Relaxed point defects in GaAl2As3 (Cc)

Each is one defect in a periodic cell, named by the atoms that it adds and removes. Nearby atoms may have rearranged, and its site needn't be the most stable one. Unless it was free, the lattice is the bulk crystal's, which may come from another functional.

One As vacancy (Al16As23Ga8, charge +3), relaxed in r2SCAN:
47
Lattice="-5.7905 6.0193 6.5562 -5.7905 -6.0193 6.5562 8.1114 6.0193 6.5504" pbc="T T T"
Ga -1.096 -0.998 3.263
As -2.324 0.986 4.031
As 1.135 2.959 4.099
Ga -2.06 1.426 6.361
Al 1.18 3.016 6.578
Al -2.32 5.017 6.556
Al 4.651 5.011 6.582
As 0.043 0.97 7.395
As -3.506 3.019 7.394
As 3.484 3.013 7.376
As -0.009 5.014 7.36
As 6.964 5.012 7.368
Al -6.963 -2.97 9.831
Al -6.971 0.973 9.826
Al -3.42 3.015 9.846
Al 3.459 2.968 9.82
Ga -0.006 5.016 9.807
Al -3.426 7.014 9.84
Al 3.448 7.062 9.822
Al -0.014 1.033 9.852
Al -0.005 8.999 9.852
Ga -3.485 -0.997 10.357
As 2.305 0.984 10.626
As -8.113 3.035 10.596
As -4.601 5.015 10.63
As 2.343 5.013 10.594
As 2.308 9.05 10.632
As -8.13 -1 10.663
As -1.122 -1.004 10.658
As -4.662 1.058 10.658
As -1.14 3.023 10.663
As -1.141 7.01 10.656
Al -7.844 2.566 12.914
Al 1.815 5.011 12.915
Ga -4.613 0.995 13.148
Ga 2.307 0.972 13.053
Al -1.176 3.004 13.111
Al -4.594 5.011 13.06
Ga -1.183 7.025 13.107
Al 2.317 9.046 13.058
As -9.301 0.991 13.947
As -2.301 0.994 13.933
As 1.16 2.958 13.938
As -2.308 5.016 13.923
As 1.16 7.067 13.934
As -5.756 3.045 13.955
Ga -2.323 5.019 16.365

One As vacancy (Al16As23Ga8, charge -3), relaxed in r2SCAN:
47
Lattice="-5.7905 6.0193 6.5562 -5.7905 -6.0193 6.5562 8.1114 6.0193 6.5504" pbc="T T T"
Ga -1.214 -0.991 3.328
Al -1.109 2.984 3.255
As -2.328 1.044 4.139
As 1.194 3.046 4.092
Al -4.988 -1.09 6.521
Al 1.085 2.918 6.531
Ga -5.818 -5.028 6.61
Al -5.795 3.02 6.591
Al -2.31 5.036 6.563
Al 4.565 5.014 6.56
Al -2.808 -2.709 6.707
Ga -2.864 0.683 6.742
As 3.474 2.917 7.342
As -0.216 0.961 7.381
As -3.486 3.071 7.386
As 0.029 5.02 7.351
As 6.889 5.002 7.402
Ga -3.327 -1.077 9.287
Al -6.876 1.027 9.799
Al -0.003 0.98 9.832
Al -3.496 3.015 9.842
Al 3.531 2.995 9.795
Ga 0.066 5.025 9.818
Al 3.523 7.039 9.78
Al -3.506 7.02 9.858
As -8.063 -0.994 10.65
As -4.562 0.933 10.595
As -1.137 3.033 10.649
As 2.405 5.018 10.621
As -1.138 7.015 10.636
As -1.158 -1.003 10.683
As 2.32 1.015 10.661
As -8.101 2.974 10.71
As -4.65 5.013 10.697
As 2.326 9.025 10.651
Ga -4.715 1.1 13.051
Al -1.05 3.063 13.109
Ga -1.021 6.96 13.105
Al -4.722 5.037 13.156
As -9.275 0.998 13.95
As -2.326 1.09 13.886
As -6.023 3.088 13.925
As 1.321 3.141 13.89
As -2.329 5.017 13.931
As 1.381 6.871 13.88
Al -5.787 3.044 16.385
Ga -2.286 5.026 16.41

One As vacancy (Al16As23Ga8, charge +1), loosely relaxed in r2SCAN:
47
Lattice="-5.7905 6.0193 6.5562 -5.7905 -6.0193 6.5562 8.1114 6.0193 6.5504" pbc="T T T"
Ga -1.171 -1.041 3.264
Al -1.154 3.012 3.299
As -2.349 0.973 4.052
As 1.164 3.006 4.057
Ga -2.107 1.385 6.405
Al 1.218 3.054 6.524
Al 4.567 5.012 6.479
Al -2.282 5.065 6.571
Al -2.414 -2.957 6.651
Al -5.622 -1.066 6.729
As 6.893 4.991 7.344
As 0.061 1.004 7.368
As 3.515 2.98 7.37
As -3.502 3.075 7.393
As 0.038 5.012 7.407
Ga -3.549 -1.096 9.449
Al -0.014 0.99 9.842
Al 3.46 3 9.832
Al 3.427 7.019 9.826
Al -6.96 1.024 9.888
Al -3.458 2.98 9.851
Ga 0.048 5.019 9.901
Al -3.481 6.996 9.851
As -1.252 -1.018 10.53
As -4.612 0.933 10.553
As -4.643 4.986 10.629
As 2.302 9.031 10.648
As -8.107 -1.001 10.681
As 2.301 0.99 10.659
As -8.161 3.043 10.727
As -1.145 3.009 10.656
As -1.152 7.015 10.652
As 2.384 5.004 10.754
Ga -4.639 0.978 13.052
Ga 2.303 0.961 13.124
Al -1.139 3.021 13.106
Al -4.63 4.99 13.074
Ga -1.116 6.972 13.104
Al 2.294 9.017 13.095
As -2.321 1.016 13.917
As -5.835 3.029 13.909
As -2.318 5.001 13.938
As -9.287 1.007 13.962
As 1.182 2.986 13.96
As 1.222 6.989 13.978
Al -5.794 3.009 16.375
Ga -2.316 5.016 16.406

One As vacancy (Al16As23Ga8, charge -1), loosely relaxed in r2SCAN:
47
Lattice="-5.7905 6.0193 6.5562 -5.7905 -6.0193 6.5562 8.1114 6.0193 6.5504" pbc="T T T"
Ga -1.22 -0.994 3.327
As -2.331 1.066 4.05
As 1.174 2.94 4.111
Ga -2.891 0.804 6.523
Al 4.557 4.987 6.516
Ga -5.822 -4.959 6.6
Al -5.318 -0.661 6.585
Al 1.058 2.894 6.576
Al -5.801 3.116 6.581
Al -2.284 5.032 6.553
Al -2.461 -2.864 6.975
As -0.273 0.89 7.33
As 3.43 2.959 7.4
As -3.494 3.084 7.367
As 0.051 5.009 7.359
As 6.869 5.064 7.388
Ga -3.312 -1.409 9.326
Al 3.51 7.053 9.734
Al -6.901 -2.973 9.802
Al -0.031 0.96 9.783
Al -3.472 2.951 9.811
Ga 0.052 5.026 9.844
Al 0.074 8.988 9.821
Al -6.92 1.086 9.919
Al 3.497 3.012 9.879
Al -3.507 6.926 9.864
As -4.52 0.801 10.435
As -1.159 -1.071 10.594
As -1.129 3.013 10.628
As -1.154 7.008 10.646
As -8.075 -0.966 10.658
As 2.284 1.01 10.657
As -4.661 4.931 10.674
As 2.395 5.072 10.662
As 2.363 9.031 10.664
As -8.158 3.083 10.897
Ga -4.575 0.948 12.954
Al -1.02 3.106 13.08
Al -4.695 4.998 13.129
Ga -1.127 7.017 13.11
As -2.258 1.079 13.836
As -5.788 2.943 13.912
As 1.372 3.253 13.891
As -2.324 5.028 13.93
As -9.283 0.957 13.971
As 1.194 7.111 13.984
Ga -2.294 5.046 16.406

One As vacancy (Al16As23Ga8, charge +2, atomic moments summing to 0.3 μB), relaxed in r2SCAN:
47
Lattice="-5.7905 6.0193 6.5562 -5.7905 -6.0193 6.5562 8.1114 6.0193 6.5504" pbc="T T T"
Ga -1.135 -1.015 3.253
As -2.339 0.977 4.042
As 1.137 2.964 4.085
Ga -2.114 1.359 6.399
Al 1.18 3.025 6.558
Al -2.303 5.027 6.551
Al 4.61 5.011 6.557
As 0.04 0.975 7.385
As -3.511 3.041 7.391
As 3.486 2.989 7.364
As 0.006 5.013 7.376
As 6.934 5.008 7.351
Al -6.964 -2.993 9.831
Al -6.972 0.989 9.835
Al -0.006 1.024 9.846
Al -3.437 3.012 9.843
Al 3.457 2.988 9.813
Ga 0.013 5.017 9.841
Al -3.445 7.004 9.836
Al 3.439 7.038 9.815
Al -0.001 9.005 9.834
Ga -3.494 -1.012 10.105
As -1.143 -1.008 10.629
As -4.655 1.035 10.634
As 2.308 0.992 10.637
As -8.131 3.03 10.627
As -4.626 5.008 10.629
As 2.347 5.008 10.641
As 2.306 9.039 10.638
As -8.121 -1.005 10.662
As -1.145 3.02 10.658
As -1.146 7.011 10.653
Al -8.024 2.81 13.023
Ga -4.629 0.993 13.119
Ga 2.303 0.978 13.084
Al -1.152 3.021 13.104
Al -4.608 5 13.068
Al 2.219 4.987 13.071
Ga -1.144 7.001 13.104
Al 2.3 9.031 13.078
As -9.296 0.984 13.946
As -2.308 1.014 13.921
As -5.798 3.038 13.932
As 1.171 2.978 13.939
As -2.311 5.014 13.925
As 1.192 7.02 13.939
Ga -2.323 5.017 16.378

One As vacancy (Al16As23Ga8, charge -2, atomic moments summing to 0.5 μB), loosely relaxed in r2SCAN:
47
Lattice="-5.7905 6.0193 6.5562 -5.7905 -6.0193 6.5562 8.1114 6.0193 6.5504" pbc="T T T"
Ga -1.227 -0.988 3.28
As -2.331 1.047 4.086
As 1.161 2.986 4.1
Al 4.523 5.008 6.512
Al -2.703 -2.829 6.644
Ga -2.804 0.786 6.614
Al 1.094 2.926 6.558
Al -5.807 3.026 6.582
Al -2.278 5.027 6.564
Al -4.818 -1.021 6.743
As -0.223 0.96 7.35
As 3.47 2.92 7.341
As 6.856 5.011 7.346
As -3.487 3.085 7.369
As 0.06 5.017 7.396
Ga -3.535 -1.075 9.51
Al -6.921 -3.022 9.785
Al -6.915 1.032 9.801
Al -0.027 0.988 9.801
Al -3.474 3.028 9.82
Al 3.498 3.003 9.804
Al -3.485 6.991 9.836
Al 3.499 7.028 9.787
Ga 0.125 5.021 9.892
As -1.233 -1.012 10.587
As -4.599 0.979 10.601
As 2.296 1.003 10.645
As -1.135 7.002 10.646
As 2.309 9.03 10.646
As -8.067 -0.994 10.652
As -8.122 2.997 10.683
As -1.132 3.033 10.653
As -4.666 5.006 10.67
As 2.471 5.019 10.744
Ga 2.28 1.005 13.143
Ga -4.684 1.072 13.081
Al -1.026 3.071 13.114
Al -4.715 5.034 13.132
Ga -1.019 6.958 13.117
As -9.279 0.961 13.935
As -2.311 1.085 13.883
As -5.983 3.063 13.908
As 1.357 3.172 13.887
As -2.326 5.014 13.926
As 1.376 6.888 13.902
Al -5.8 3.019 16.368
Ga -2.297 5.023 16.406

One As vacancy (Al16As23Ga8, charge -4, atomic moments summing to 0.4 μB), loosely relaxed in r2SCAN:
47
Lattice="-5.7905 6.0193 6.5562 -5.7905 -6.0193 6.5562 8.1114 6.0193 6.5504" pbc="T T T"
Ga -1.196 -0.985 3.289
Al -1.136 2.961 3.274
As 1.18 3.065 4.084
As -2.325 1.012 4.152
Al 1.118 2.948 6.53
Al 4.622 5.023 6.515
Ga -5.77 -5.008 6.61
Al -5.132 -1.085 6.636
Al -5.756 2.982 6.597
Al -2.363 5.019 6.602
Al -2.744 -2.514 6.729
Ga -2.805 0.395 6.797
As 0.006 5.023 7.35
As -0.116 0.984 7.368
As -3.439 2.946 7.357
As 3.476 2.99 7.352
As 6.945 4.998 7.363
Ga -3.419 -1.046 9.186
Al -6.916 1.045 9.825
Al 0.02 0.98 9.809
Al -3.504 2.993 9.81
Al 3.526 3.032 9.812
Ga 0.049 5.028 9.822
Al -3.513 7.048 9.831
Al 3.53 7.013 9.794
As -1.186 -0.992 10.633
As -4.593 0.937 10.604
As -1.147 3.017 10.645
As -1.153 7.033 10.639
As -8.071 -0.999 10.67
As 2.336 1.025 10.659
As -8.106 3.014 10.722
As -4.63 5.015 10.669
As 2.368 5.024 10.674
As 2.329 9.011 10.653
Ga -4.708 1.09 13.059
Al -1.079 3.033 13.108
Al -4.68 5.038 13.146
Ga -1.061 7.006 13.117
As -2.323 1.043 13.891
As -9.227 1.086 13.924
As -5.963 3.076 13.917
As 1.256 3.098 13.907
As -2.311 5.016 13.926
As 1.301 6.896 13.904
Al -5.783 3.053 16.373
Ga -2.284 5.018 16.411

One Ga vacancy (Al16As24Ga7, charge -3), relaxed in r2SCAN:
47
Lattice="-5.7905 6.0193 6.5562 -5.7905 -6.0193 6.5562 8.1114 6.0193 6.5504" pbc="T T T"
Ga -1.205 -1.039 3.166
As -2.315 1.007 4.083
As 1.139 2.98 4.072
Ga -2.369 1.001 6.546
Al 1.18 2.99 6.527
Al 4.746 5.003 6.596
Al -2.338 5.118 6.603
As 7.046 5.234 7.307
As -3.492 -1.042 7.364
As -0.029 1.003 7.353
As -3.494 3.044 7.366
As 3.487 3.025 7.367
As 0.014 4.986 7.371
Al -6.98 -2.984 9.725
Al -3.442 7.016 9.728
Ga -3.463 -1.025 9.832
Al -6.971 0.998 9.838
Al 0.12 1.004 9.825
Al 3.431 2.903 9.841
Al -3.459 3.027 9.826
Al 3.466 7.021 9.847
Ga 0.02 5.004 9.852
As -4.652 5.031 10.625
As -8.12 -1.007 10.681
As -1.138 -0.982 10.659
As -4.628 1.008 10.653
As -8.13 2.996 10.682
As -1.143 2.978 10.661
As 2.337 4.986 10.68
As -1.147 7.032 10.66
As 2.337 9.053 10.673
As 2.312 1.006 10.836
Ga -4.614 1 13.133
Al -4.614 5.035 13.078
Ga -1.136 7.018 13.133
Al -8.124 2.905 13.16
Al -1.044 3.016 13.155
Al 2.239 4.904 13.173
Al 2.24 9.141 13.164
As -9.415 1.003 13.887
As -2.291 0.999 13.932
As 1.248 2.802 13.87
As -5.775 3.037 13.926
As -2.305 4.995 13.912
As 1.198 7.024 13.927
Al -5.76 3.024 16.397
Ga -2.358 5.131 16.393

One Ga vacancy (Al16As24Ga7, charge -2, atomic moments summing to 0.5 μB), relaxed in r2SCAN:
47
Lattice="-5.7905 6.0193 6.5562 -5.7905 -6.0193 6.5562 8.1114 6.0193 6.5504" pbc="T T T"
Ga -1.185 -1.008 3.153
As -2.297 1.008 4.096
As 1.136 2.982 4.072
Al 1.171 2.993 6.537
Ga -2.356 1 6.571
Al 4.742 4.998 6.624
Al -2.329 5.082 6.582
As 7.061 5.244 7.277
As -3.496 -1.033 7.367
As -0.009 1.005 7.395
As -3.496 3.035 7.367
As 3.474 3.01 7.381
As 0.014 4.994 7.372
Al -6.968 -3.006 9.707
Al -3.486 7.018 9.719
Ga -3.474 -1.02 9.834
Al -6.973 0.999 9.826
Al -3.466 3.024 9.827
Ga 0.007 5.008 9.848
Al 3.48 7.02 9.848
Al 0.019 9.036 9.838
Al 0.045 0.998 9.889
Al 3.477 2.979 9.861
As -4.634 1.009 10.65
As -4.651 5.033 10.628
As -1.177 7.03 10.639
As -8.094 -1.026 10.665
As -1.158 -1.008 10.688
As 2.346 1.004 10.741
As -8.095 3.021 10.666
As -1.159 3 10.689
As 2.323 5.011 10.685
As 2.325 9.029 10.679
Ga -4.615 1 13.127
Al -8.114 2.942 13.138
Al -4.625 5.035 13.092
Ga -1.149 7.019 13.129
Al -1.048 3.02 13.182
Al 2.234 4.911 13.173
Al 2.239 9.132 13.166
As -9.384 1.005 13.835
As 1.264 2.785 13.839
As -2.291 0.999 13.937
As -5.774 3.029 13.927
As -2.317 5.009 13.924
As 1.186 7.024 13.918
Ga -2.32 5.054 16.412

One Al vacancy (Al15As24Ga8, charge -3), loosely relaxed in r2SCAN:
47
Lattice="-5.7905 6.0193 6.5562 -5.7905 -6.0193 6.5562 8.1114 6.0193 6.5504" pbc="T T T"
Ga -1.059 -1.009 3.336
Al -1.06 2.995 3.328
As 1.253 2.768 4.033
As -2.323 1.001 4.102
Al 1.133 3.016 6.451
Al 4.643 4.999 6.549
Ga -5.675 -5.019 6.568
Al -5.776 -1.025 6.564
Ga -2.328 0.998 6.58
Al -5.777 3.026 6.567
Al -2.356 5.108 6.561
As 3.461 2.992 7.349
As -3.47 -1.036 7.393
As 0.008 0.997 7.378
As -3.47 3.036 7.395
As -0.008 5.005 7.371
As 6.956 5.031 7.38
Al -6.943 1.004 9.837
Al -0.031 0.998 9.828
Al 3.487 2.997 9.8
Al 3.486 7.021 9.834
Ga -3.556 -1.117 9.9
Al -3.534 3.126 9.888
Ga -0.023 5.117 9.863
Al -0.03 8.938 9.864
As -8.091 -1.021 10.644
As -4.617 1.019 10.634
As 2.305 1.002 10.632
As -8.111 3.009 10.65
As -1.163 3.027 10.645
As 2.331 5.002 10.647
As -4.536 5.247 10.595
As -1.354 7.02 10.566
As 2.315 9.032 10.649
As -1.164 -1.027 10.65
Al -4.656 4.993 13.013
Ga -1.128 7.022 12.986
Ga -4.653 1.001 13.1
Al -8.149 2.909 13.123
Al -1.142 3.021 13.103
As -2.308 1.003 13.924
As -5.804 3.01 13.938
As 1.167 2.99 13.942
As -2.324 5.028 13.9
As 1.178 7.019 13.922
As -9.258 0.996 14.124
Ga -2.302 5.019 16.359

One Al vacancy (Al15As24Ga8, charge -2, atomic moments summing to 0.6 μB), relaxed in r2SCAN:
47
Lattice="-5.7905 6.0193 6.5562 -5.7905 -6.0193 6.5562 8.1114 6.0193 6.5504" pbc="T T T"
Al -1.051 3.011 3.346
Ga -1.062 -1.026 3.362
As 1.267 2.765 4.003
As -2.299 1.004 4.102
Al 1.142 3.002 6.427
Al 4.635 5.004 6.545
Ga -5.751 -5.026 6.622
Al -5.777 -1.013 6.564
Ga -2.328 0.997 6.575
Al -5.778 3.016 6.561
Al -2.316 5.041 6.578
As 3.456 2.992 7.343
As -3.472 -1.018 7.414
As 0.014 0.998 7.37
As -3.471 3.02 7.407
As 0.016 4.983 7.379
As 6.944 5.004 7.406
Al -6.94 0.999 9.84
Al -0.036 0.995 9.839
Al 3.483 2.992 9.812
Al 3.496 7.017 9.836
Ga -3.574 -1.106 9.915
Al -3.541 3.12 9.894
Ga -0.013 5.096 9.863
Al -0.016 8.961 9.857
As -1.317 7.023 10.531
As -1.18 -1.028 10.643
As -4.615 1.023 10.64
As -1.169 3.026 10.638
As 2.336 5.001 10.647
As -4.531 5.249 10.557
As 2.327 9.031 10.643
As -8.105 -1.009 10.652
As 2.305 1.003 10.663
As -8.12 2.989 10.663
Al -4.647 5.013 12.986
Ga -1.17 7.021 12.984
Ga -4.669 1 13.1
Al -8.109 2.98 13.143
Al -1.148 3.016 13.098
As -2.321 1.003 13.923
As -5.779 3.035 13.939
As -2.33 5.026 13.896
As 1.145 7.021 13.911
As -9.242 0.997 14.016
As 1.159 3.011 13.959
Ga -2.31 5.028 16.37

One interstitial As atom (Al16As25Ga8, charge +1), loosely relaxed in r2SCAN:
49
Lattice="-5.7905 6.0193 6.5562 -5.7905 -6.0193 6.5562 8.1114 6.0193 6.5504" pbc="T T T"
As -0.09 -0.113 2.788
Al -1.067 2.841 3.209
Ga -2.006 -0.97 3.732
As 1.227 2.934 4.076
As -2.695 1.262 4.228
Al -5.763 -1.047 6.528
Al -5.7 2.948 6.496
Al 1.217 2.988 6.518
Al -2.224 4.99 6.481
Ga -2.34 1.004 6.642
Al 4.65 5.029 6.582
As 0.026 0.972 7.291
As 3.53 2.991 7.329
As 0.06 4.988 7.337
As -3.46 -1.032 7.386
As -3.426 3.042 7.378
Al 0.041 0.93 9.751
Al -6.879 0.959 9.765
Al -3.303 2.868 9.783
Al 3.406 2.965 9.759
Ga 0.035 4.987 9.794
Al -3.24 7.052 9.78
Al 3.241 7.095 9.788
Ga -3.474 -1.032 9.851
As 2.35 0.931 10.5
As -7.99 -1.084 10.582
As -4.611 0.995 10.628
As -1.029 2.939 10.616
As 2.331 4.983 10.621
As -0.983 7.064 10.616
As 2.272 9.142 10.611
As -1.167 -0.987 10.665
As -8.255 2.79 10.705
As -4.117 4.947 10.681
Ga 2.425 1.022 12.918
Ga -4.607 0.99 13.082
Al -8.085 2.983 13.146
Al -1.091 2.978 13.061
Al -4.569 4.994 13.094
Ga -1.082 7.017 13.064
As 1.3 11.03 13.759
As -9.186 0.951 13.88
As -2.302 1.02 13.914
As 1.22 2.941 13.866
As -5.762 3.014 13.883
As -2.229 4.996 13.862
As 1.229 7.002 13.883
Al -5.781 3.095 16.341
Ga -2.181 4.985 16.313

One interstitial As atom (Al16As25Ga8, charge +3), relaxed in r2SCAN:
49
Lattice="-5.7905 6.0193 6.5562 -5.7905 -6.0193 6.5562 8.1114 6.0193 6.5504" pbc="T T T"
Ga -1.127 -0.974 3.286
Al -1.13 2.979 3.289
As -2.307 0.999 4.136
As 1.164 2.98 4.097
Al 1.192 2.973 6.528
Al 4.693 4.965 6.544
Al -2.438 -2.834 6.627
Ga -2.259 0.995 6.563
Al -2.439 4.833 6.626
As -3.546 -0.889 7.445
As 0.018 1.002 7.394
As -3.542 2.885 7.444
As 3.475 3.029 7.405
As 0.018 5.013 7.406
As 6.983 4.987 7.388
Al -6.978 1.002 9.695
Al -0.01 1.005 9.837
Al 3.436 2.99 9.845
Al -3.438 7.022 9.85
Ga -3.468 -1.053 9.898
Al -3.477 3.039 9.891
Ga -0.013 5.034 9.918
Al 3.499 7.022 9.893
Al -0.006 9.006 9.897
As -4.62 5.038 10.647
As 2.332 5.01 10.648
As 2.326 9.031 10.649
As -8.12 -1.019 10.666
As -1.152 -0.999 10.656
As -4.638 0.99 10.709
As 2.289 1.002 10.656
As -8.116 3.025 10.668
As -1.164 3.001 10.66
As -1.167 7.024 10.68
As -6.874 0.998 12.422
Ga 2.261 0.998 13.086
Al -1.092 3.059 13.104
Al 2.295 5.019 13.088
Al -4.601 5.051 13.078
Ga -1.226 7.025 13.128
Al 2.301 9.019 13.088
Ga -4.328 0.992 13.243
As -9.275 0.998 13.932
As 1.117 7.02 13.852
As -2.094 1.002 14.004
As -5.779 3.013 13.953
As 1.192 3.031 13.951
As -2.316 5 13.952
Ga -2.365 5.033 16.399

One interstitial As atom (Al16As25Ga8, charge -1), relaxed in r2SCAN:
49
Lattice="-5.7905 6.0193 6.5562 -5.7905 -6.0193 6.5562 8.1114 6.0193 6.5504" pbc="T T T"
Ga -1.143 -1.036 3.283
Al -1.139 2.936 3.278
As -2.323 0.957 4.099
As 1.14 2.992 4.171
Al -5.749 -1.08 6.583
Ga -2.354 0.964 6.552
Al 1.213 2.939 6.623
Al -5.746 2.994 6.579
Al 4.578 4.926 6.586
Al -2.29 5.034 6.587
As -0.049 0.96 7.343
As -3.45 -1.086 7.405
As 3.506 2.91 7.445
As -3.451 3.019 7.398
As 0.087 4.926 7.398
As 6.87 4.919 7.386
As -2.409 6.989 8.123
Al -0.112 0.956 9.768
Ga -3.468 -1.052 9.864
Al -6.878 0.962 9.912
Al 3.517 2.926 9.908
Al -3.461 2.995 9.852
Ga 0.032 4.986 9.866
Al 3.483 6.976 9.855
Al 0.032 8.977 9.86
Al -3.407 7 10.22
As 2.174 0.951 10.521
As -8.025 -1.083 10.661
As -1.163 -1.07 10.682
As -4.577 0.974 10.712
As -8.032 2.995 10.689
As -1.166 2.985 10.677
As -4.636 4.973 10.707
As 2.36 4.952 10.687
As 2.351 8.997 10.684
As -1.017 6.988 10.878
As -9.684 0.975 12.756
Ga 1.915 0.953 13.014
Al -1.209 3 13.135
Ga -4.594 0.966 13.176
Al -8.053 2.929 13.173
Al -4.573 5.015 13.155
Ga -0.972 6.976 13.293
As 1.077 3.012 13.946
As -2.286 0.955 13.963
As -5.682 3.037 13.959
As -2.281 5.021 13.976
As 1.327 6.978 14.03
Ga -2.275 4.992 16.437

One interstitial As atom (Al16As25Ga8, charge -3), loosely relaxed in r2SCAN:
49
Lattice="-5.7905 6.0193 6.5562 -5.7905 -6.0193 6.5562 8.1114 6.0193 6.5504" pbc="T T T"
Ga -1.138 -1.038 3.284
Al -1.16 3.028 3.298
As 1.187 2.957 4.023
As -2.307 0.993 4.082
Ga -2.341 1.025 6.542
Al 1.292 2.909 6.483
Al 4.555 4.906 6.526
Al -5.723 -1.066 6.579
Al -5.73 3.018 6.557
Al -2.266 5.303 6.714
As -3.407 -1.071 7.349
As -0.027 1.023 7.301
As -3.41 3.127 7.344
As 0.196 4.898 7.306
As 6.822 4.905 7.363
As 3.513 2.91 7.464
As -1.396 7.211 8.235
Al -3.424 7.074 9.52
Al -0.104 0.951 9.741
Al -0.081 8.802 9.676
Ga -3.461 -1.021 9.812
Al -3.474 3.022 9.797
Ga -0.03 5.112 9.85
Al 3.502 6.995 9.833
Al -6.884 0.979 9.937
Al 3.476 2.976 9.905
As 2.173 0.974 10.544
As -4.556 5.119 10.496
As -1.142 -1.125 10.611
As -1.176 3.004 10.638
As -4.57 1.001 10.681
As -8.082 2.977 10.721
As 2.339 5.002 10.684
As 2.252 8.947 10.655
As -8.099 -0.994 10.762
As -1.167 6.975 11.08
Al -4.414 5.256 12.93
Ga 1.875 0.96 12.969
Al -1.232 3.05 13.108
Ga -4.571 1.077 13.162
Al -8.001 2.87 13.206
Ga -0.907 6.965 13.416
As -9.81 1.061 13.624
As -5.5 3.324 13.749
As -2.24 0.967 13.942
As 1.041 3.064 13.936
As -2.262 5.06 14.044
As 1.405 6.999 14.07
Ga -2.349 4.954 16.485

One interstitial As atom (Al16As25Ga8, charge +2, atomic moments summing to 0.6 μB), relaxed in r2SCAN:
49
Lattice="-5.7905 6.0193 6.5562 -5.7905 -6.0193 6.5562 8.1114 6.0193 6.5504" pbc="T T T"
As -0.095 0.086 2.682
Al -1.056 2.938 3.205
Ga -1.976 -1.072 3.62
As 1.232 2.953 4.085
As -2.568 1.201 4.213
Al -5.752 -1.039 6.52
Al -5.703 2.94 6.52
Al 1.213 2.995 6.529
Al -2.228 4.985 6.496
Al 4.605 5.025 6.556
Ga -2.314 0.984 6.659
As 7.037 5.006 7.206
As 0.029 0.993 7.326
As 3.529 2.979 7.329
As 0.06 4.994 7.337
As -3.456 -1.037 7.386
As -3.426 3.029 7.361
Ga -3.444 -1.031 9.849
Al -6.846 0.924 9.755
Al 0.009 0.954 9.778
Al -3.351 2.9 9.777
Al 3.413 2.947 9.757
Ga 0.056 4.976 9.786
Al -3.227 7.066 9.81
Al 3.307 7.053 9.774
As 2.329 0.928 10.506
As -8.021 -1.063 10.598
As -4.59 0.985 10.633
As -1.074 2.976 10.621
As 2.355 4.971 10.617
As -0.973 7.03 10.63
As 2.322 9.106 10.629
As -1.134 -1.014 10.658
As -8.236 2.734 10.716
As -4.267 4.979 10.676
Ga 2.409 1.046 12.914
Ga -4.605 0.989 13.085
Al -1.108 2.994 13.06
Al -4.601 5.01 13.132
Ga -1.088 7.006 13.074
Al -8.08 2.982 13.168
As -9.2 0.943 13.899
As -2.298 1.024 13.903
As -5.757 3.001 13.895
As 1.204 2.965 13.863
As -2.252 4.998 13.866
As 1.223 6.993 13.883
Ga -2.207 4.984 16.312
Al -5.743 3.054 16.35

One interstitial As atom (Al16As25Ga8, charge -2, atomic moments summing to 0.5 μB), loosely relaxed in r2SCAN:
49
Lattice="-5.7905 6.0193 6.5562 -5.7905 -6.0193 6.5562 8.1114 6.0193 6.5504" pbc="T T T"
Ga -1.15 -1.03 3.294
Al -1.164 3.03 3.304
As -2.308 0.998 4.088
As 1.171 2.975 4.053
Ga -2.329 1.021 6.547
Al 1.286 2.924 6.517
Al 4.565 4.911 6.539
Al -5.714 -1.063 6.572
Al -5.714 3.026 6.552
Al -2.281 5.237 6.67
As -0.018 1.015 7.314
As 0.173 4.918 7.336
As -3.409 -1.056 7.361
As 3.529 2.897 7.438
As -3.407 3.107 7.358
As 6.835 4.902 7.377
As -1.589 7.206 8.165
Al -3.506 7.057 9.584
Al -0.067 8.881 9.712
Ga -3.461 -1.023 9.82
Al -0.083 0.96 9.755
Al -3.464 3.021 9.808
Al 3.5 7.004 9.836
Al -6.873 0.981 9.925
Al 3.487 2.965 9.886
Ga 0.017 5.048 9.858
As -4.581 5.083 10.549
As -1.149 -1.093 10.627
As 2.195 0.977 10.573
As -1.166 2.999 10.649
As -8.094 -0.986 10.738
As -4.565 0.999 10.684
As -8.079 2.973 10.696
As 2.362 4.991 10.678
As 2.273 8.975 10.65
As -1.121 6.974 10.966
Ga 1.834 0.975 13.001
Al -4.428 5.211 12.995
Ga -4.547 1.042 13.15
Al -1.229 3.054 13.113
Al -8.017 2.929 13.157
Ga -0.868 6.981 13.332
As -9.797 1.048 13.583
As -5.521 3.248 13.798
As -2.234 0.97 13.944
As 1.043 3.082 13.947
As -2.238 5.085 14.015
As 1.417 7.006 14.054
Ga -2.332 4.978 16.465

One interstitial Ga atom (Al16As24Ga9, charge +3), relaxed in r2SCAN:
49
Lattice="-5.7905 6.0193 6.5562 -5.7905 -6.0193 6.5562 8.1114 6.0193 6.5504" pbc="T T T"
Ga -1.173 -0.984 3.262
Al -1.166 2.99 3.255
As -2.323 1.003 4.067
As 1.145 3.042 4.056
Al -2.36 -2.909 6.457
Ga -2.326 1.002 6.503
Al 1.234 2.897 6.472
Al -2.363 4.907 6.452
Al 4.658 5.026 6.519
As 3.488 3.032 7.346
As 0.01 4.953 7.338
As -3.49 -0.97 7.358
As -0.017 1.002 7.359
As -3.491 2.973 7.361
As 6.964 4.999 7.36
Ga -1.109 7.008 8.146
Ga -3.466 -0.992 9.802
Al -6.96 1.005 9.803
Al 0.018 1.001 9.807
Al -3.467 2.997 9.8
Al 3.488 3.01 9.807
Al 3.481 7.028 9.813
Ga 0.058 4.9 9.895
Al -3.559 7.023 9.852
As -8.099 -1.007 10.59
As -1.171 -0.968 10.635
As -4.647 1 10.589
As 2.333 1.001 10.594
As -8.104 3.012 10.595
As -1.178 2.966 10.642
As -4.644 4.984 10.613
As 2.355 5.017 10.63
As -1.161 7.024 10.628
As 2.342 9.029 10.629
Ga -4.512 0.991 13.003
Ga 2.151 0.999 13.008
Al -4.562 5.122 13.031
Al -1.13 2.995 13.082
Al 2.325 5.008 13.073
Al 2.329 9.035 13.072
Ga -1.13 7.017 13.278
As -9.25 0.999 13.895
As -2.274 1 13.929
As 1.175 3.021 13.915
As -5.782 3.058 13.897
As -2.303 4.987 13.904
As 1.199 7.022 13.897
Al -5.742 3.106 16.431
Ga -2.305 5.01 16.372
